Relaxed crystal structures

BiFeO3 (Pna21), relaxed in r2SCAN+U:
{"group": "Pbn2_1", "cell": {"a": 5.336, "b": 5.341, "c": 9.519}, "sites": [["Bi", "4a", 1.0187, 0.0546, 0.25], ["Fe", "4a", -0.0122, 0.5218, 0.4633], ["O", "4a", 0.0442, 0.4594, 0.157], ["O", "4a", 0.7554, 0.2658, 0.3916], ["O", "4a", 0.2508, 0.7634, 0.4006]]}

BiFeO3 (Cc), relaxed in r2SCAN+U:
{"group": "Cc", "cell": {"a": 7.549, "b": 7.545, "c": 9.548, "beta": 87.65}, "sites": [["Bi", "4a", 0.0367, 0.0168, 0.25], ["Bi", "4a", 0.5172, 0.0347, 0.2581], ["Fe", "4a", 0.2413, 0.2616, 0.4688], ["Fe", "4a", 0.2531, 0.7579, 0.468], ["O", "4a", 0.4991, 0.7455, 0.3975], ["O", "4a", 0.231, 0.5094, 0.4106], ["O", "4a", 0.4956, 0.2638, 0.4031], ["O", "4a", 0.2525, 0.0067, 0.3965], ["O", "4a", 0.2494, 0.2087, 0.1606], ["O", "4a", 0.2109, 0.7532, 0.1626]]}

LiGaO2 (Pna21), relaxed in r2SCAN+U:
{"group": "Pna2_1", "cell": {"a": 5.397, "b": 6.349, "c": 5.007}, "sites": [["Ga", "4a", 0.0825, 0.1262, 0], ["Li", "4a", 0.418, 0.1243, 0.4958], ["O", "4a", 0.4084, 0.1375, 0.8905], ["O", "4a", 0.07, 0.1133, 0.37]]}

LiGaO2 (Pnma), relaxed in r2SCAN+U:
{"group": "Pnma", "cell": {"a": 5.663, "b": 4.101, "c": 6.894}, "sites": [["Li", "4c", 0.0766, 0.25, 0.1156], ["Ga", "4c", 0.0841, 0.25, 0.6327], ["O", "4c", 0.4123, 0.25, 0.6384], ["O", "4c", 0.4306, 0.25, 0.1089]]}
